Relaxed structures: amorphous Ta55Al25La13Si7 oxide

A learned potential made each cell by melting and quenching, and DFT then relaxed it at 0 K.

A cell of the glass, with its volume free (Al8La4O67Si2Ta18), relaxed in r2SCAN+rVV10:
99
Lattice="11.2513 0 0 0 11.2513 0 0 0 11.2513" pbc="T T T"
O 0.091 2.084 0.109
O 7.296 3.846 0.122
O 10.408 4.596 0.107
Ta 6.643 5.733 0.061
Ta 9.564 10.969 0.053
Ta 6.575 9.358 0.312
Ta 6.775 1.933 0.72
O 4.981 2.373 0.697
O 6.327 0.015 0.936
O 2.641 1.002 0.93
O 8.777 1.216 0.887
O 1.773 8.477 0.936
O 4.884 9.008 1.054
Al 2.421 5.215 1.547
Ta 1.216 2.116 1.643
O 9.663 6.909 1.577
O 10.071 10.082 1.598
O 7.705 8.978 1.837
O 2.482 3.533 1.854
Ta 10.486 5.113 1.868
O 6.333 5.521 2.142
O 3.454 6.516 2.133
O 0.964 5.956 2.284
O 11.169 3.437 2.399
O 7.179 2.597 2.532
Ta 1.765 7.896 2.647
La 4.369 10.973 2.605
Ta 9.403 8.45 2.659
O 0.633 0.999 3.021
Al 7.293 4.27 3.049
O 9.003 4.773 3.071
Al 4.875 6.061 3.114
O 0.073 8.398 3.216
La 8.727 0.596 3.322
O 2.987 9.129 3.403
O 6.503 11.054 3.719
O 3.768 1.629 3.8
O 4.334 4.554 3.826
O 8.89 7.247 4.153
O 9.083 9.719 4.178
O 5.025 7.34 4.291
Al 0.526 1.811 4.599
Ta 3.445 3.172 4.7
O 1.532 3.261 4.682
O 2.294 7.006 4.702
O 7.234 4.659 4.759
O 10.046 1.83 4.931
O 10.939 5.628 5.015
O 4.62 10.157 5.064
Ta 8.897 5.428 5.224
Ta 3.838 8.42 5.259
Al 8.895 8.453 5.521
O 7.678 0.955 5.59
Ta 6.433 10.678 5.629
O 1.34 0.755 5.68
Ta 1.336 5.875 5.841
O 2.042 9.349 5.966
O 7.305 9.077 6.071
O 4.452 2.891 6.293
O 9.447 3.967 6.329
O 2.77 4.743 6.347
Ta 8.89 2.104 6.526
O 8.409 6.707 6.519
O 10.211 8.773 6.544
Si 1.979 10.898 6.584
Al 0.581 8.765 6.934
O 5.615 5.616 7.039
O 4.551 8.233 6.958
O 1.093 7.087 7.201
O 3.311 0.095 7.303
O 7.348 2.846 7.419
O 5.854 10.97 7.401
Ta 4.429 4.378 7.541
O 9.599 0.828 7.634
O 0.801 10.427 7.679
La 6.658 7.462 7.95
Al 11.076 0.404 8.46
O 0.445 2.003 8.687
Ta 4.408 10.544 8.707
O 3.326 5.41 8.796
O 5.301 3.506 8.982
O 0.822 4.656 9.143
O 3.035 9.359 9.132
O 9.254 3.311 9.191
Ta 7.24 3.405 9.209
O 7.216 5.402 9.426
O 5.661 9.26 9.696
Si 2.315 4.692 9.826
O 4.239 0.658 9.905
Ta 10.975 3.281 9.86
O 10.856 10.943 10.01
O 7.113 1.72 10.071
O 2.678 3.177 10.234
O 8.186 10.061 10.527
La 3.443 7.832 10.729
Al 3.608 1.888 10.972
O 4.909 5.869 10.984
O 7.154 7.513 11.033
O 2.196 5.647 11.122

A cell of the glass, with its volume free (Al8La4O69Si3Ta18), relaxed in r2SCAN+rVV10:
102
Lattice="11.1741 0 0 0 11.1741 0 0 0 11.1741" pbc="T T T"
Ta 4.53 10.128 0.028
O 1.665 7.954 0.186
O 3.145 5.315 0.255
Ta 10.156 0.324 0.396
O 2.53 10.525 0.358
O 8.525 7.738 0.63
O 0.784 1.402 0.67
Si 2.035 4.215 0.714
O 11.008 9.873 0.729
O 4.659 8.602 0.987
O 5.168 3.846 1.135
O 8.856 4.833 1.082
Ta 2.523 1.046 1.442
O 8.505 10.829 1.363
O 4.441 0.459 1.559
Al 8.249 9.122 1.633
O 2.517 3.025 1.709
O 1.024 5.131 1.664
Ta 1.544 7.023 1.801
O 8.356 2.326 1.977
Si 8.511 3.897 2.344
O 5.41 6.152 2.279
O 10.35 0.725 2.419
O 6.743 8.629 2.446
Si 5.51 4.553 2.557
O 3.102 7.26 2.722
O 0.364 7.882 2.802
Ta 4.949 7.917 2.857
O 1.91 0.464 2.994
O 7.056 4.25 3.027
Ta 8.514 0.809 3.206
O 9.091 8.936 3.186
O 6.795 0.101 3.316
Al 5.066 0.212 3.279
O 9.61 4.075 3.519
La 0.665 3.657 3.745
O 4.31 9.796 3.653
La 0.155 10.04 3.733
O 4.601 4.096 3.796
O 8.267 6.358 4.223
Ta 7.706 8.041 4.222
O 4.521 1.375 4.421
O 5.765 7.647 4.521
O 9.412 11.013 4.711
O 8.439 2.028 4.784
O 1.005 5.749 4.809
O 2.385 8.399 4.904
O 2.363 2.882 5.074
Al 3.403 9.809 5.217
O 0.009 1.924 5.421
Ta 4.504 3.05 5.455
La 8.04 4.337 5.503
O 2.093 10.989 5.592
O 0.061 8.751 5.834
Ta 1.369 7.187 5.88
O 6.239 3.051 6.024
O 7.952 8.674 5.954
Ta 1.733 1.543 6.223
Ta 9.379 1.092 6.278
O 4.14 4.636 6.475
O 4.355 9.662 6.591
O 8.753 6.161 6.943
O 3.559 1.963 7.098
O 2.78 6.864 7.142
O 10.777 11.103 7.108
O 5.933 6.875 7.236
O 9.238 2.734 7.342
O 8.084 0.291 7.384
Al 4.38 6.061 7.387
O 0.19 7.156 7.571
Ta 7.48 7.835 7.635
Ta 10.952 9.291 7.681
O 1.048 2.033 7.952
O 0.256 4.691 8.061
Al 4.925 9.991 8.117
O 9.296 8.84 8.178
Ta 10.023 5.761 8.34
O 6.609 9.411 8.375
O 5.312 0.495 8.618
Al 4.21 1.862 8.761
Al 8.948 2.826 9.119
O 1.1 8.934 9.054
Ta 7.351 0.118 9.219
O 4.175 5.899 9.163
O 7.998 6.99 9.235
La 1.828 6.519 9.35
O 8.861 4.545 9.392
O 7.497 1.938 9.5
O 4.951 3.29 9.498
O 4.023 9.446 9.537
Ta 0.974 1.894 9.793
O 0.442 0.021 9.895
O 2.899 1.547 9.974
O 10.421 6.435 10.139
O 8.953 10.89 10.097
O 10.173 2.098 10.202
O 1.311 3.739 10.537
Ta 4.971 4.766 10.579
Al 1.168 9.664 10.691
O 6.629 5.556 10.779
O 6.289 10.62 10.809
Ta 8.538 6.147 10.886

A cell of the glass, with its volume free (Al8La5O66Si2Ta17), relaxed in r2SCAN+rVV10:
98
Lattice="10.941 0 0 0 10.941 0 0 0 10.941" pbc="T T T"
O 6.795 5.751 0.231
Al 8.669 6.2 0.17
O 1.566 3.796 0.401
O 5.131 3.45 0.496
O 9.427 9.678 0.685
O 4.245 1.112 0.972
O 8.974 2.213 1.048
O 9.566 4.881 1.025
Ta 3.339 2.979 1.051
Al 2.261 6.324 1.077
Ta 10.546 3.376 1.185
Ta 6.024 0.164 1.257
O 3.566 5.128 1.306
Ta 5.584 5.115 1.446
Al 9.978 8.161 1.355
O 1.862 1.536 1.457
O 3.165 7.821 1.501
Ta 2.719 10.831 1.466
O 6.806 9.422 1.696
O 8.465 7.257 1.805
O 4.424 10.022 2.171
O 1.169 6.015 2.426
O 5.562 7.074 2.372
O 6.545 1.162 2.601
O 3.764 2.963 2.873
O 10.788 3.094 2.938
O 6.432 4.481 2.901
O 10.729 8.427 2.878
Ta 7.244 8.101 3.046
O 1.944 9.995 3.004
Ta 4.067 8.269 3.127
O 10.329 0.073 3.934
O 3.006 7.071 4.101
Ta 0.481 9.562 4.214
O 7.495 9.82 4.161
Ta 1.318 5.957 4.284
O 1.73 4.148 4.399
O 5.685 8.273 4.368
La 6.392 2.734 4.489
Al 3.045 3.037 4.458
O 8.302 7.309 4.46
O 8.557 1.819 4.603
O 3.765 9.592 4.794
O 10.451 5.638 4.938
O 2.213 1.633 4.975
O 4.844 0.771 5.183
O 0.757 7.732 5.193
Ta 8.783 0.116 5.299
La 10.798 2.688 5.27
Ta 5.772 10.051 5.373
Al 3.052 0.269 5.649
O 4.228 3.769 5.564
O 9.772 9.182 5.649
Ta 9.691 7.254 5.756
O 1.528 10.15 5.849
O 2.348 5.75 6.24
O 7.164 0.032 6.347
O 10.026 0.723 6.551
O 6.971 3.125 6.59
La 2.871 8.082 6.574
O 9.683 3.791 7.026
O 8.417 6.497 7.02
O 5.108 9.367 7.01
Ta 3.877 4.928 7.057
O 4.66 6.615 7.091
O 3.082 0.459 7.52
O 10.775 6.899 7.612
O 1.019 2.359 7.778
Si 6.296 3.139 8.014
Ta 9.692 5.268 8.047
O 4.958 2.212 8.058
La 0.598 10.822 8.083
O 5.624 4.612 8.247
O 2.883 4.409 8.571
O 1.804 8.612 8.618
Si 3.893 1.22 8.734
Al 5.363 9.657 8.743
La 6.521 6.758 8.752
O 7.063 9.438 8.797
O 10.22 8.961 9.005
O 0.351 4.993 9.1
O 9.375 0.377 9.222
O 7.361 2.746 9.203
Ta 1.372 3.387 9.235
Al 0.423 7.495 9.345
O 4.734 0.101 9.543
O 8.537 5.263 9.488
O 4.543 8.296 9.524
O 2.885 2.038 9.788
Ta 8.656 9.501 9.916
O 10.546 2.591 10.112
Al 2.882 8.411 10.085
Ta 8.662 1.815 10.176
O 8.077 7.707 10.221
O 1.946 6.927 10.387
O 7.357 0.435 10.813
O 10.416 7.128 10.925
O 2.278 9.926 10.861

A cell of the glass, with its volume free (Al8La4O67Si2Ta18), relaxed in r2SCAN+rVV10:
99
Lattice="10.9567 0 0 0 10.9567 0 0 0 10.9567" pbc="T T T"
O 3.06 8.984 0.135
Ta 6.664 6.79 0.514
O 4.566 6.204 0.634
Si 0.692 6.748 0.589
O 7.761 2.254 0.667
Ta 1.571 10.155 0.727
O 2.525 2.461 0.954
La 5.088 10.103 1.211
O 8.118 7.65 1.349
Ta 6.266 3.308 1.449
Ta 0.959 3.676 1.411
O 0.841 8.181 1.354
La 9.21 0.571 1.569
O 3.03 0.111 1.711
O 10.55 2.549 1.653
O 6.632 5.261 1.721
O 0.632 5.601 1.772
O 5.238 1.622 1.893
O 7.268 10.106 2.014
O 4.498 3.997 2.16
O 0.486 10.884 2.17
O 5.792 7.663 2.525
Ta 3.477 1.991 2.608
Ta 4.622 5.985 2.648
O 2.999 6.781 2.744
Ta 7.672 8.55 3.037
O 7.361 3.133 3.086
O 2.14 3.498 3.084
O 9.466 9.169 3.433
La 0.899 7.465 3.713
Al 1.063 10.924 3.776
O 2.462 0.987 3.944
O 9.865 3.823 3.934
O 8.758 0.946 3.984
O 7.844 6.955 4.241
O 1.962 9.468 4.162
O 4.161 2.715 4.432
O 4.444 5.355 4.438
O 4.836 10.694 4.516
Ta 8.43 2.765 4.566
O 1.342 5.395 4.722
O 7.244 9.638 4.696
Ta 2.838 4.22 4.818
O 10.879 0.204 5.068
Al 3.153 10.527 5.106
Ta 9.169 10.253 5.223
Al 10.874 4.226 5.331
O 6.637 1.966 5.474
O 7.73 4.363 5.625
O 1.382 3.152 5.7
O 10.069 5.849 5.782
Ta 6.166 0.057 5.864
Ta 8.085 6.121 5.876
O 9.616 8.525 6.022
Al 5.065 2.697 6.072
O 9.97 2.715 6.184
O 3.56 9.281 6.332
O 2.144 0.464 6.398
O 1.363 7.793 6.427
O 8.127 0.123 6.501
O 3.746 3.967 6.527
O 3.55 6.55 6.529
O 6.343 6.434 6.703
O 4.734 1.152 6.816
Ta 0.617 1.575 6.77
Si 2.919 7.963 6.935
Ta 4.903 5.429 7.317
Ta 10.647 7.379 7.251
O 5.949 10.066 7.493
O 10.536 0.144 7.64
O 5.765 3.675 7.644
O 8.713 6.643 7.764
O 0.046 5.795 8.285
O 1.268 2.156 8.365
La 3.484 10.866 8.411
O 3.06 8.203 8.55
O 10.64 8.578 8.649
O 6.887 1.599 8.994
O 4.486 5.971 9.008
Al 6.626 10.756 8.971
Al 5.43 2.707 9.144
Ta 9.868 10.364 9.249
O 3.766 2.217 9.322
Ta 9.361 5.601 9.323
O 8.084 9.871 9.346
O 8.963 3.818 9.363
Al 8.231 2.326 9.919
O 9.494 1.129 10.008
Al 2.117 2.318 9.993
O 7.596 6.089 10.046
O 5.245 10.773 10.027
Ta 3.705 7.332 10.239
O 1.814 0.443 10.268
O 1.061 3.717 10.513
O 5.884 3.606 10.573
O 2.011 6.549 10.615
O 5.569 8.132 10.568
O 10.255 6.471 10.752
O 10.673 9.992 10.921

A cell of the glass, with its volume free (Al8La4O67Si2Ta18), relaxed in r2SCAN+rVV10:
99
Lattice="10.8501 0 0 0 10.8501 0 0 0 10.8501" pbc="T T T"
O 4.447 8.314 0.014
O 1.69 1.55 0.295
O 10.116 8.927 0.352
O 7.92 4.091 0.585
O 8.752 6.586 0.742
O 4.053 0.152 0.798
O 5.943 2.048 0.963
O 1.415 6.557 0.994
O 6.191 6.711 0.977
Ta 2.181 10.795 1.019
O 8.783 0.119 1.09
Ta 5.99 8.705 1.14
Al 4.811 5.64 1.41
O 3.653 3.078 1.593
O 7.777 8.732 1.814
Ta 7.731 5.611 1.86
O 9.863 2.652 2.009
Ta 9.567 9.385 2.13
Al 8.732 1.394 2.207
O 0.442 10.622 2.157
O 5.92 4.512 2.252
O 3.727 6.529 2.381
O 2.661 9.217 2.505
O 1.3 4.115 2.555
Ta 2.015 7.374 2.565
Ta 5.365 2.614 2.707
O 0.092 8.089 2.715
O 5.183 9.111 2.752
Al 2.405 2.789 2.948
O 2.494 0.885 2.978
O 9.318 5.336 2.96
O 7.323 2.054 3.066
O 4.976 0.844 3.337
Ta 10.453 3.835 3.328
O 9.37 0.352 3.544
O 7.059 6.673 3.478
Ta 3.856 10.212 3.917
Ta 0.587 0.451 3.986
O 3.825 3.181 3.993
O 0.871 2.284 4.143
O 9.083 8.892 4.123
O 1.712 6.82 4.333
O 9.008 3.18 4.642
Si 7.601 2.472 4.678
Ta 5.887 7.571 4.678
O 6.638 9.462 4.747
O 6.198 3.33 4.79
La 10.198 7.013 4.906
O 4.095 8.455 4.874
O 1.938 10.26 4.914
O 0.132 4.725 5.016
O 4.817 5.847 5.016
Ta 8.252 10.2 5.282
O 7.594 1.154 5.611
O 4.298 0.037 5.71
Ta 4.471 4.066 5.658
O 10.493 10.833 5.673
O 2.572 4.323 5.877
Si 0.992 4.211 6.285
O 6.669 7.38 6.291
La 2.8 6.995 6.49
O 0.59 8.295 6.562
O 4.616 2.494 6.851
O 8.278 9.384 6.937
O 0.467 2.895 6.951
O 9.14 6.563 6.99
Ta 0.96 10.066 6.961
Ta 3.972 0.81 7.346
O 0.815 5.472 7.324
O 2.146 0.957 7.391
O 4.473 5.043 7.408
Al 7.891 7.638 7.644
O 2.734 9.32 7.573
Al 10.067 5.624 8.098
O 4.581 7.46 8.31
O 10.848 10.622 8.436
O 9.201 4.197 8.662
O 6.95 6.542 8.762
O 4.623 10.593 8.836
Ta 5.382 5.655 8.927
O 6.386 4.029 8.995
La 0.623 2.255 9.091
O 8.652 8.245 9.158
O 2.282 7.088 9.251
Ta 3.386 8.6 9.314
O 6.92 1.522 9.381
O 10.616 6.277 9.642
La 8.691 10.503 9.617
O 4.023 2.193 9.678
Ta 7.989 3.258 9.745
O 9.374 1.939 9.939
O 1.862 4.215 10.077
Al 1.402 5.917 10.236
Ta 5.348 0.936 10.375
Al 9.596 7.486 10.383
O 2.061 9.619 10.413
O 4.387 5.04 10.627
Al 3.336 3.476 10.71
O 6.428 10.117 10.784

A cell of the glass, with its volume free (Al8La4O69Si3Ta18), relaxed in r2SCAN+rVV10:
102
Lattice="10.9249 0 0 0 10.9249 0 0 0 10.9249" pbc="T T T"
O 8.794 0.979 0.113
O 3.03 2.58 0.054
O 2.806 5.145 0.237
O 4.449 7.349 0.211
O 9.655 9.122 0.289
O 1.237 8.408 0.389
Ta 7.219 4.784 0.601
La 5.085 9.495 0.578
O 10.691 2.856 0.927
Ta 2.115 1.191 1.063
O 3.141 10.659 1.128
O 0.459 0.254 1.238
O 5.404 4.34 1.169
Ta 7.129 1.194 1.341
O 7.532 3.019 1.367
O 7.358 6.458 1.498
Ta 0.121 9.347 1.623
O 7.456 10.059 1.602
O 5.35 1.079 1.79
O 9.16 4.914 1.785
O 2.393 6.888 1.925
Al 2.278 5.12 1.954
Si 10.33 3.804 2.189
O 10.284 7.526 2.285
O 0.757 4.584 2.499
O 2.423 1.955 2.744
Ta 8.849 6.631 2.856
O 4.429 8.446 2.984
O 1.532 9.243 3.006
O 3.498 4.722 3.092
O 9.797 9.947 3.073
O 7.72 1.073 3.193
O 9.712 3.026 3.491
Ta 2.635 7.869 3.617
Ta 8.064 10.173 3.645
O 7.782 8.123 3.717
O 5.928 3.608 3.832
La 5.114 1.245 4.148
O 6.15 9.953 4.094
O 6.396 6.051 4.269
O 1.429 6.505 4.277
O 9.512 5.746 4.378
Ta 5.792 7.966 4.352
Al 2.127 2.091 4.478
Ta 4.693 4.826 4.487
O 0.631 0.916 4.648
O 4.085 6.793 4.789
Al 10.474 2.258 4.859
O 3.613 3.098 5.148
O 0.95 3.365 5.051
O 2.976 0.636 5.17
La 7.813 4.138 5.159
O 2.576 8.832 5.35
O 6.791 1.91 5.533
Ta 0.755 5.338 5.574
O 10.881 9.279 5.673
O 8.424 10.702 5.703
Ta 1.503 10.44 5.842
O 9.245 2.214 6.095
O 5.682 8.372 6.113
Si 7.965 1.23 6.377
O 2.481 5.067 6.413
O 5.206 4.686 6.458
O 10.178 4.506 6.688
O 0.592 6.729 6.793
Ta 3.521 3.434 7.131
O 0.254 0.317 7.212
La 3.433 7.499 7.181
O 8.265 8.339 7.172
Ta 9.747 9.465 7.226
O 4.71 1.993 7.425
O 2.529 10.066 7.53
O 7.609 4.699 7.636
O 1.992 2.559 7.734
O 7.491 1.472 7.916
Al 6.602 8.468 7.876
O 5.966 10.159 7.929
Al 5.91 5.275 8.146
O 5.571 6.998 8.103
Al 0.745 1.499 8.422
Ta 9.328 4.31 8.36
Al 0.357 6.939 8.505
O 10.802 8.589 8.473
Ta 5.748 0.937 8.696
O 4.172 4.492 8.683
O 9.055 10.544 8.694
O 10.358 2.582 8.991
O 10.075 5.815 9.081
O 1.98 6.636 9.082
Si 2.737 10.384 9.124
O 4.083 0.279 9.479
O 1.544 0.48 9.674
O 7.151 8.668 9.697
O 3.122 8.911 9.7
O 6.275 5.139 9.923
O 5.56 2.524 9.964
O 8.558 3.883 10.181
Ta 8.303 10.002 10.318
O 6.576 0.226 10.446
Al 9.563 2.462 10.61
Ta 4.38 3.858 10.587
Ta 2.656 7.199 10.825
